Relaxed structures: MoSeTe on MoTeSe

In the stack, the two sheets are strained by up to about 3% to share a cell.

The stack (14 Mo, 14 Se and 14 Te atoms), relaxed in r2SCAN+rVV10:
42
Lattice="9.0582 0 0 -4.5291 7.8446 0 0 0 24.6094" pbc="T T F"
Te 3.882 0.747 7
Te 0.647 1.867 7
Te 6.47 2.989 7
Te 3.235 4.109 7
Te 0 5.23 7
Te -3.235 6.351 6.999
Te 2.588 7.471 7
Mo -0.001 0 8.851
Mo 5.823 1.121 8.853
Mo 2.588 2.241 8.852
Mo -0.648 3.363 8.851
Mo 5.177 4.482 8.852
Mo 1.941 5.602 8.851
Mo -1.293 6.725 8.852
Se 3.881 0.75 10.461
Se 0.643 1.869 10.457
Se 6.472 2.988 10.462
Se 3.236 4.108 10.46
Se 0.001 5.23 10.462
Se -3.232 6.352 10.452
Se 2.586 7.467 10.457
Te 4.838 2.784 14.147
Te -0.985 3.904 14.147
Te 2.249 5.029 14.149
Te -0.336 7.266 14.148
Te 7.428 0.548 14.151
Te 1.609 1.663 14.151
Te 5.484 6.145 14.156
Mo 0.31 0.171 16.004
Mo 3.546 1.29 16.004
Mo 6.78 2.412 16.004
Mo 0.957 3.532 16.003
Mo 4.191 4.652 16.004
Mo -1.631 5.773 16.004
Mo 1.604 6.894 16.003
Se 7.427 0.543 17.61
Se 1.604 1.664 17.61
Se 4.838 2.785 17.609
Se -0.983 3.906 17.61
Se 2.251 5.026 17.61
Se 5.486 6.147 17.61
Se -0.337 7.267 17.61
